Relaxed structures: R-3c Zr3O(10-11) on Pnma ZrPtGe(100)

4 cells of Zr3O(10-11) on 4 of ZrPtGe(100), with [10-1-2] along [021]; the film is strained by +2.5% and −2.7% in the plane and +0.2% along its normal. The learned potential PET-MAD placed the film on the substrate, for up to three pairs of terminations. DFT then relaxed up to 6 Å on each side of the interface, with the rest of the substrate held and the rest of the film rigid, and the same atoms of each slab alone.

The interface (32 Ge, 20 O, 32 Pt and 92 Zr atoms), relaxed in r2SCAN+rVV10:
176
Lattice="7.9549 7.6849 0 -7.9549 7.6849 0 0 0 38.4" pbc="T T F"
Zr 0.994 1.4 7.099
Zr -2.984 9.085 7.099
Zr 0.994 9.085 7.099
Zr 4.971 9.085 7.099
Ge -0.996 2.871 7.954
Ge -4.973 10.556 7.954
Ge -0.996 10.556 7.954
Ge 2.982 10.556 7.954
Pt -2.984 4.299 8.129
Pt 0.993 4.299 8.129
Pt -2.984 11.984 8.129
Pt 0.993 11.984 8.129
Ge -2.984 6.72 8.177
Ge 0.993 6.72 8.177
Ge 4.971 6.72 8.177
Ge 0.993 14.405 8.177
Pt -4.971 8.134 9.102
Pt -0.994 8.134 9.102
Pt 2.984 8.134 9.102
Pt 6.961 8.134 9.102
Zr -4.972 5.329 9.796
Zr -0.995 5.329 9.796
Zr 2.982 5.329 9.796
Zr -0.995 13.014 9.796
Zr 0.994 2.375 10.169
Zr -2.984 10.06 10.169
Zr 0.994 10.06 10.169
Zr 4.971 10.06 10.169
Pt -6.959 7.194 10.983
Pt -2.981 7.194 10.983
Pt 0.996 7.194 10.983
Pt 4.974 7.194 10.983
Ge -2.985 4.757 11.723
Ge 0.993 4.757 11.723
Ge -4.971 8.608 11.656
Ge -0.994 8.608 11.656
Ge 2.984 8.608 11.656
Ge 6.961 8.608 11.656
Ge -2.985 12.442 11.723
Ge 0.993 12.442 11.723
Pt -0.994 3.349 12.377
Pt 2.983 3.349 12.377
Pt -0.994 11.034 12.377
Pt 2.983 11.034 12.377
Zr -4.972 6.282 13.159
Zr -0.994 6.282 13.159
Zr 2.983 6.282 13.159
Zr -0.994 13.967 13.159
Zr 0.994 1.403 13.522
Zr -2.983 9.088 13.522
Zr 0.994 9.088 13.522
Zr 4.972 9.088 13.522
Pt -2.983 4.336 14.304
Pt 0.994 4.336 14.304
Pt -2.983 12.021 14.304
Pt 0.994 12.021 14.304
Ge 2.997 2.948 14.959
Ge 1.002 6.681 15.042
Ge -6.995 6.796 15.026
Ge 5.021 6.772 14.991
Ge -1.023 10.572 15.012
Ge 2.977 10.612 14.978
Ge -0.978 3.038 15.086
Ge -3.023 6.742 15.117
Pt -0.972 8.123 15.613
Pt -4.989 8.234 15.642
Pt 2.983 8.153 15.58
Pt 6.961 8.307 15.677
Zr -0.995 12.934 16.43
Zr -5.113 5.273 16.468
Zr 3.161 5.254 16.546
Zr -1.163 5.344 16.781
Zr 1 9.941 16.803
Zr 1.181 2.495 16.937
Zr 4.885 10.107 16.877
Zr -3.112 9.978 16.97
Pt 1.04 6.886 17.541
Pt 5.027 7.225 17.485
Pt -6.865 7.41 17.59
Pt -3.455 7.13 17.766
Ge -0.926 1.39 18.319
Ge -1.219 8.15 18.255
Ge 2.953 8.604 18.281
Ge 0.923 12.399 18.295
Ge -3.527 4.605 18.622
Ge -2.659 12.254 18.592
Pt -0.838 10.554 18.758
Pt 2.99 3.463 18.904
Pt -1.305 3.71 19.27
Ge 0.84 4.966 19.273
Zr -0.919 14.355 19.402
Zr 3.452 6.204 19.573
Ge -4.186 8.777 19.573
Pt 2.327 10.678 19.667
Zr -5.556 6.291 19.921
Zr 0.83 8.165 20.047
Zr 1.095 1.929 20.238
Zr 4.929 8.922 20.179
Zr -2.258 6.476 20.388
Zr -0.095 12.085 20.901
Zr -1.867 9.58 21.198
Zr -3.694 3.897 21.455
O -4.118 6.068 21.722
Zr 1.994 5.616 21.79
O -2.032 11.694 21.933
O -0.146 2.017 22.034
O 1.614 7.861 22.004
Zr 0.215 15.107 22.014
Zr -0.601 4.209 22.145
Zr 5.422 6.16 22.167
Zr -4.472 8.173 22.273
Zr 1.556 10.069 22.373
Zr -0.243 7.381 23.027
Zr -3.927 11.169 22.966
Zr 5.92 9.237 23.093
Zr 2.071 13.094 23.109
Zr -2.869 5.866 23.65
Zr 3.066 7.78 23.628
Zr 1.157 2.103 23.724
Zr -0.831 11.585 23.776
O -4.658 9.358 24.146
O -0.771 5.464 24.162
O 5.179 7.37 24.155
O 1.314 11.239 24.259
Zr 1.372 5.118 24.664
Zr -2.51 8.973 24.687
Zr 3.47 10.863 24.691
Zr -0.632 14.673 24.732
Zr -1.389 3.621 25.339
Zr 4.519 5.529 25.296
Zr -5.374 7.479 25.327
Zr 0.648 9.369 25.395
Zr -0.927 6.665 26.117
Zr 5.031 8.563 26.118
Zr -4.872 10.514 26.106
Zr 1.124 12.434 26.154
O 2.702 5.008 26.552
O -1.276 8.851 26.552
O 4.69 10.772 26.552
O 0.713 14.615 26.552
Zr 0.332 1.429 26.951
Zr -3.646 5.272 26.951
Zr 2.321 7.193 26.951
Zr -1.657 11.036 26.951
Zr 0.823 4.465 27.737
Zr -3.154 8.307 27.737
Zr 2.812 10.228 27.737
Zr -1.165 14.071 27.737
Zr -1.99 2.982 28.425
Zr 3.976 4.903 28.425
Zr -5.968 6.824 28.425
Zr -0.002 8.746 28.425
O 0.146 2.606 28.885
O -3.831 6.449 28.885
O 2.135 8.37 28.885
O -1.842 12.212 28.885
Zr -1.695 6.029 29.34
Zr 4.271 7.95 29.34
Zr -5.673 9.871 29.34
Zr 0.293 11.792 29.34
Zr -0.518 0.742 30.005
Zr -4.495 4.584 30.005
Zr 1.471 6.505 30.005
Zr -2.507 10.348 30.005
Zr -0.086 3.889 30.743
Zr 5.88 5.811 30.743
Zr -4.064 7.732 30.743
Zr 1.902 9.653 30.743
O -0.309 5.958 31.151
O 5.657 7.879 31.151
O -4.287 9.8 31.151
O 1.679 11.722 31.151
Zr 3.158 4.117 31.34
Zr -0.819 7.96 31.34
Zr 5.147 9.881 31.34
Zr 1.169 13.723 31.34

The strained slab of R-3c Zr3O(10-11) alone (20 O and 60 Zr atoms), relaxed in r2SCAN+rVV10:
80
Lattice="7.9549 7.6849 0 -7.9549 7.6849 0 0 0 24" pbc="T T F"
Zr 1.775 2.671 6.779
Zr -2.202 6.514 6.779
Zr 3.764 8.435 6.779
Zr -0.213 12.278 6.779
Zr 1.962 5.77 7.448
Zr 7.928 7.691 7.448
Zr -2.015 9.613 7.448
Zr 3.951 11.534 7.448
O -0.167 2.223 7.701
O -4.144 6.066 7.701
O 1.822 7.987 7.701
O -2.155 11.829 7.701
Zr -0.663 4.324 8.166
Zr 5.303 6.246 8.166
Zr -4.641 8.167 8.166
Zr 1.326 10.088 8.166
Zr -0.13 7.348 8.909
Zr 5.836 9.269 8.909
Zr -4.108 11.19 8.909
Zr 1.858 13.112 8.909
Zr 1.032 2.004 9.627
Zr -2.945 5.846 9.627
Zr 3.021 7.768 9.627
Zr -0.957 11.61 9.627
O -0.769 5.493 10.103
O 5.197 7.415 10.103
O -4.747 9.336 10.104
O 1.22 11.257 10.104
Zr 1.4 5.113 10.538
Zr -2.577 8.955 10.538
Zr 3.389 10.876 10.538
Zr -0.588 14.719 10.538
Zr -1.416 3.616 11.242
Zr 4.55 5.537 11.242
Zr -5.393 7.458 11.242
Zr 0.573 9.379 11.242
Zr -0.926 6.665 12.004
Zr 5.04 8.586 12.004
Zr -4.903 10.507 12.004
Zr 1.063 12.428 12.004
O 2.664 4.994 12.434
O -1.313 8.836 12.434
O 4.653 10.758 12.434
O 0.675 14.6 12.434
Zr 0.294 1.415 12.834
Zr -3.683 5.257 12.834
Zr 2.283 7.179 12.834
Zr -1.694 11.021 12.834
Zr 0.786 4.45 13.619
Zr -3.192 8.293 13.619
Zr 2.775 10.214 13.619
Zr -1.203 14.056 13.619
Zr -2.028 2.967 14.308
Zr 3.938 4.889 14.308
Zr -6.005 6.81 14.308
Zr -0.039 8.731 14.308
O 0.109 2.592 14.768
O -3.869 6.434 14.768
O 2.098 8.355 14.768
O -1.88 12.198 14.768
Zr 2.245 2.172 15.223
Zr -1.733 6.014 15.223
Zr 4.233 7.935 15.223
Zr 0.256 11.778 15.223
Zr -0.555 0.727 15.887
Zr -4.533 4.569 15.887
Zr 1.433 6.491 15.887
Zr -2.544 10.333 15.887
Zr -0.124 3.875 16.626
Zr 5.842 5.796 16.626
Zr -4.101 7.717 16.626
Zr 1.865 9.639 16.626
O -0.347 5.944 17.033
O 5.619 7.865 17.033
O -4.324 9.786 17.033
O 1.642 11.707 17.033
Zr 3.121 4.103 17.223
Zr -0.857 7.945 17.223
Zr 5.109 9.867 17.223
Zr 1.132 13.709 17.223

The interface (32 Ge, 20 O, 32 Pt and 92 Zr atoms), relaxed in r2SCAN+rVV10:
176
Lattice="7.9549 7.6849 0 -7.9549 7.6849 0 0 0 38.4" pbc="T T F"
Zr -4.977 6.164 7.241
Zr -0.999 6.164 7.241
Zr 2.978 6.164 7.241
Zr -0.999 13.849 7.241
Zr 0.989 1.396 7.482
Zr -2.988 9.08 7.482
Zr 0.99 9.081 7.482
Zr 4.967 9.081 7.482
Pt -2.984 4.449 8.137
Pt 0.993 4.449 8.137
Pt -2.984 12.133 8.137
Pt 0.993 12.133 8.137
Ge -0.997 2.982 8.498
Ge 2.981 2.982 8.498
Ge -0.997 10.667 8.498
Ge 2.981 10.667 8.498
Ge -6.966 6.823 9.011
Ge -2.988 6.823 9.011
Ge 0.989 6.823 9.011
Ge 4.967 6.823 9.011
Pt -4.976 8.267 9.551
Pt -0.998 8.267 9.551
Pt 2.979 8.267 9.551
Pt 6.957 8.267 9.551
Zr -4.972 5.241 10.324
Zr -0.995 5.241 10.324
Zr 2.983 5.241 10.324
Zr -0.995 12.926 10.324
Zr 0.99 2.471 10.607
Zr -2.987 10.156 10.607
Zr 0.99 10.156 10.607
Zr 4.968 10.156 10.607
Pt -6.958 7.189 11.545
Pt -2.98 7.189 11.545
Pt 0.997 7.189 11.545
Pt 4.974 7.189 11.545
Ge -4.972 8.617 12.133
Ge -0.994 8.617 12.133
Ge 2.983 8.617 12.133
Ge 6.96 8.617 12.133
Ge -2.983 4.774 12.194
Ge 0.994 4.774 12.194
Ge -2.983 12.459 12.194
Ge 0.994 12.459 12.194
Pt -0.994 3.349 12.869
Pt 2.983 3.349 12.869
Pt -0.994 11.034 12.869
Pt 2.983 11.034 12.869
Zr -4.972 6.282 13.651
Zr -0.994 6.282 13.651
Zr 2.983 6.282 13.651
Zr -0.994 13.967 13.651
Zr 0.994 1.403 14.014
Zr -2.983 9.088 14.014
Zr 0.994 9.088 14.014
Zr 4.972 9.088 14.014
Pt -3.015 4.312 14.776
Pt 1.015 4.341 14.778
Pt -2.978 12.017 14.84
Pt 0.968 11.992 14.867
Ge -0.994 2.922 15.429
Ge 2.999 2.932 15.505
Ge -2.979 6.734 15.53
Ge 1.033 6.769 15.5
Ge -1.011 10.624 15.523
Ge 2.926 10.569 15.516
Ge 0.982 14.41 15.499
Ge 4.974 6.741 15.559
Pt -4.958 8.197 16.091
Pt 6.964 8.154 16.126
Pt -0.999 8.18 16.186
Pt 3.006 8.159 16.201
Zr -0.886 5.296 16.878
Zr 3.005 5.241 17.032
Zr -5.067 5.28 16.956
Zr -0.99 12.95 17.196
Zr 0.929 2.451 17.331
Zr 4.981 9.957 17.271
Zr -2.902 10.07 17.435
Zr 0.809 10.12 17.6
Pt 0.972 7.246 18.047
Pt -7.017 7.273 17.982
Pt -3.058 7.087 18.154
Pt 4.897 7.126 18.205
Ge -2.773 4.62 18.466
Ge -4.984 8.788 18.632
Ge 0.984 4.811 18.829
Ge 6.831 8.59 18.779
Ge 2.909 8.598 18.939
Ge -1.036 8.389 19.029
Pt 3.101 11.049 18.982
Ge 4.893 4.742 19.117
Pt 0.65 12.413 19.371
Pt -0.938 3.32 19.614
Ge -5.333 6.423 19.609
Pt 2.901 3.299 19.755
Zr -1.18 10.749 20.344
Zr 2.733 6.378 20.388
Zr 0.906 1.098 20.6
Zr -1.215 14.071 20.61
Zr -3.278 8.25 20.836
Zr -3.319 4.979 20.942
Zr 3.102 9.969 21.436
Zr 0.945 4.192 21.496
O 0.83 6.34 21.74
O 6.75 8.257 21.827
O -2.997 10.149 21.784
O 2.779 12.078 22.021
Zr 4.513 4.59 22.097
Zr 0.495 8.425 22.079
Zr -1.68 2.674 22.209
Zr -5.605 6.554 22.305
Zr 0.769 11.524 22.789
Zr 4.893 7.618 22.895
Zr -5.049 9.639 22.888
Zr -1.16 5.799 22.985
Zr -1.865 9.904 23.529
Zr 0.076 0.402 23.571
Zr 2.119 6.151 23.56
Zr -3.933 4.271 23.796
O 4.292 5.748 24.013
O 0.3 9.622 24.024
O -1.741 3.876 24.139
O -5.683 7.795 24.099
Zr -3.49 7.335 24.522
Zr 2.436 9.236 24.532
Zr -1.487 13.076 24.501
Zr 0.427 3.521 24.553
Zr 3.613 3.921 25.201
Zr -0.344 7.751 25.217
Zr 5.599 9.679 25.259
Zr 1.617 13.583 25.28
Zr 0.122 10.819 25.944
Zr -1.855 5.056 26.039
Zr 4.103 6.949 25.976
Zr -5.849 8.915 25.988
O 1.723 3.374 26.424
O -2.254 7.216 26.424
O 3.712 9.138 26.424
O -0.266 12.98 26.424
Zr 1.342 5.559 26.824
Zr 7.308 7.48 26.824
Zr -2.636 9.401 26.824
Zr 3.331 11.322 26.824
Zr -0.155 2.83 27.609
Zr -4.133 6.672 27.609
Zr 1.833 8.594 27.609
Zr -2.144 12.436 27.609
Zr 2.997 3.269 28.298
Zr -0.98 7.111 28.298
Zr 4.986 9.032 28.298
Zr 1.008 12.875 28.298
O -0.832 0.972 28.758
O -4.81 4.814 28.758
O 1.156 6.736 28.758
O -2.821 10.578 28.758
Zr -2.674 4.394 29.213
Zr 3.292 6.315 29.213
Zr -6.651 8.236 29.213
Zr -0.685 10.158 29.213
Zr 0.492 4.871 29.877
Zr 6.458 6.792 29.877
Zr -3.485 8.713 29.877
Zr 2.481 10.634 29.877
Zr -1.065 2.255 30.616
Zr -5.043 6.097 30.616
Zr 0.924 8.019 30.616
Zr -3.054 11.861 30.616
O -1.288 4.324 31.023
O 4.678 6.245 31.023
O -5.266 8.166 31.023
O 0.701 10.087 31.023
Zr 2.179 2.483 31.213
Zr -1.798 6.325 31.213
Zr 4.168 8.247 31.213
Zr 0.191 12.089 31.213

The interface (32 Ge, 20 O, 32 Pt and 92 Zr atoms), relaxed in r2SCAN+rVV10:
176
Lattice="7.9549 7.6849 0 -7.9549 7.6849 0 0 0 38.4" pbc="T T F"
Ge -0.992 2.734 7.184
Ge -4.969 10.419 7.184
Ge -0.992 10.419 7.184
Ge 2.986 10.419 7.184
Pt -2.984 4.283 7.308
Pt 0.993 4.283 7.308
Pt -2.984 11.968 7.308
Pt 0.993 11.968 7.308
Ge -6.961 6.88 7.485
Ge -2.983 6.88 7.485
Ge 0.994 6.88 7.485
Ge 4.972 6.88 7.485
Pt -4.973 8.18 8.393
Pt -0.996 8.18 8.393
Pt 2.982 8.18 8.393
Pt 6.959 8.18 8.393
Zr -4.969 5.322 8.952
Zr -0.992 5.322 8.952
Zr 2.986 5.322 8.952
Zr -0.992 13.007 8.952
Zr 0.994 2.364 9.294
Zr -2.983 10.048 9.294
Zr 0.994 10.048 9.294
Zr 4.972 10.048 9.294
Pt -6.958 7.16 10.197
Pt -2.981 7.16 10.197
Pt 0.997 7.16 10.197
Pt 4.974 7.16 10.197
Ge -2.983 4.738 10.918
Ge 0.994 4.738 10.918
Ge -4.971 8.609 10.866
Ge -0.994 8.609 10.866
Ge 2.984 8.609 10.866
Ge 6.961 8.609 10.866
Ge -2.983 12.423 10.918
Ge 0.994 12.423 10.918
Pt -0.993 3.332 11.564
Pt 2.984 3.332 11.564
Pt -0.993 11.017 11.564
Pt 2.984 11.017 11.564
Zr -4.972 6.282 12.356
Zr -0.994 6.282 12.356
Zr 2.983 6.282 12.356
Zr -0.994 13.967 12.356
Zr 0.994 1.403 12.719
Zr -2.983 9.088 12.719
Zr 0.994 9.088 12.719
Zr 4.972 9.088 12.719
Pt -2.983 4.336 13.501
Pt 0.994 4.336 13.501
Pt -2.983 12.021 13.501
Pt 0.994 12.021 13.501
Ge -4.929 10.576 14.105
Ge -1.032 2.978 14.234
Ge 1.001 6.738 14.247
Ge 4.979 6.774 14.241
Ge -0.962 10.597 14.178
Ge 2.938 10.668 14.225
Ge -3.006 6.75 14.302
Ge 0.975 14.384 14.255
Pt -4.993 8.128 14.738
Pt 6.954 8.205 14.79
Pt -0.993 8.166 14.878
Pt 2.962 8.195 14.859
Zr 3.088 5.205 15.589
Zr -1.029 12.892 15.735
Zr -1.149 5.411 15.76
Zr 1.116 2.314 15.891
Zr -4.906 5.288 15.943
Zr -2.942 10.03 15.999
Zr 0.966 10.062 16.165
Zr 4.746 10.097 16.166
Pt -7.023 7.093 16.786
Pt 1.041 7.211 16.837
Pt 4.758 7.205 16.87
Ge -4.81 8.277 17.236
Ge 1.084 4.721 17.282
Ge 6.796 8.574 17.317
Ge -1.045 8.406 17.537
Pt -0.949 3.32 17.572
Ge -2.889 12.348 17.658
Ge 2.872 8.708 17.847
Ge 1.003 12.389 17.859
Pt -2.909 6.913 17.966
Pt 2.941 3.316 18.077
Ge -3.143 4.521 18.195
Pt -1 10.84 18.404
Zr 1.101 1.364 18.824
Zr 3.012 6.062 18.876
Zr -1.053 14.215 18.918
Zr -0.335 5.701 19.237
Zr -3.261 9.522 19.236
Pt 2.794 10.954 19.186
Zr -5.476 6.427 19.612
Zr 0.688 8.787 19.744
Zr -1.5 2.624 20.04
Zr 3.81 8.648 20.579
Zr -0.013 12.265 20.633
Zr 1.632 3.343 20.706
Zr -2.377 7.028 20.725
Zr -3.825 4.243 21.341
Zr 0.155 0.382 21.482
Zr 1.992 6.179 21.519
O -4.279 6.416 21.65
O 1.844 8.401 21.675
Zr -1.711 9.969 21.693
O -1.989 12.151 21.824
O -0.284 2.593 21.889
Zr 5.491 6.582 22.13
Zr -4.676 8.606 22.117
Zr -0.734 4.718 22.292
Zr 1.555 10.5 22.287
Zr 3.923 3.925 22.849
Zr -6.048 5.853 22.948
Zr -0.062 7.782 22.915
Zr 5.787 9.659 23.017
Zr 3.081 8.18 23.632
Zr 1.048 2.514 23.684
Zr -2.962 6.349 23.669
Zr -0.862 12.063 23.719
O -0.785 5.967 24.143
O 5.222 7.774 24.11
O -4.738 9.785 24.094
O 1.297 11.68 24.159
Zr 1.385 5.536 24.604
Zr 7.372 7.431 24.602
Zr -2.602 9.396 24.599
Zr 3.442 11.295 24.612
Zr 4.541 5.953 25.238
Zr -1.401 4.093 25.317
Zr -5.397 7.923 25.25
Zr 0.58 9.801 25.278
Zr 3.053 3.266 26.029
Zr -0.918 7.118 26.045
Zr 5.049 9.001 26.059
Zr 1.111 12.866 26.067
O -3.286 3.519 26.474
O 2.68 5.44 26.474
O -7.263 7.361 26.474
O -1.297 9.282 26.474
Zr 0.311 1.861 26.873
Zr -3.667 5.703 26.873
Zr 2.3 7.625 26.873
Zr -1.678 11.467 26.873
Zr 0.802 4.896 27.659
Zr 6.768 6.817 27.659
Zr -3.175 8.738 27.659
Zr 2.791 10.66 27.659
Zr -2.011 3.413 28.347
Zr 3.955 5.335 28.347
Zr -5.989 7.256 28.347
Zr -0.023 9.177 28.347
O 0.125 3.038 28.807
O -3.852 6.88 28.807
O 2.114 8.802 28.807
O -1.863 12.644 28.807
Zr 2.261 2.618 29.262
Zr -1.716 6.46 29.262
Zr 4.25 8.381 29.262
Zr 0.272 12.224 29.262
Zr -0.539 1.173 29.927
Zr -4.517 5.015 29.927
Zr 1.45 6.937 29.927
Zr -2.528 10.779 29.927
Zr -0.108 4.321 30.665
Zr 5.859 6.242 30.665
Zr -4.085 8.163 30.665
Zr 1.881 10.085 30.665
O -0.331 6.389 31.072
O 5.636 8.311 31.072
O -4.308 10.232 31.072
O 1.658 12.153 31.072
Zr 3.137 4.549 31.262
Zr -0.84 8.391 31.262
Zr 5.126 10.312 31.262
Zr 1.148 14.155 31.262
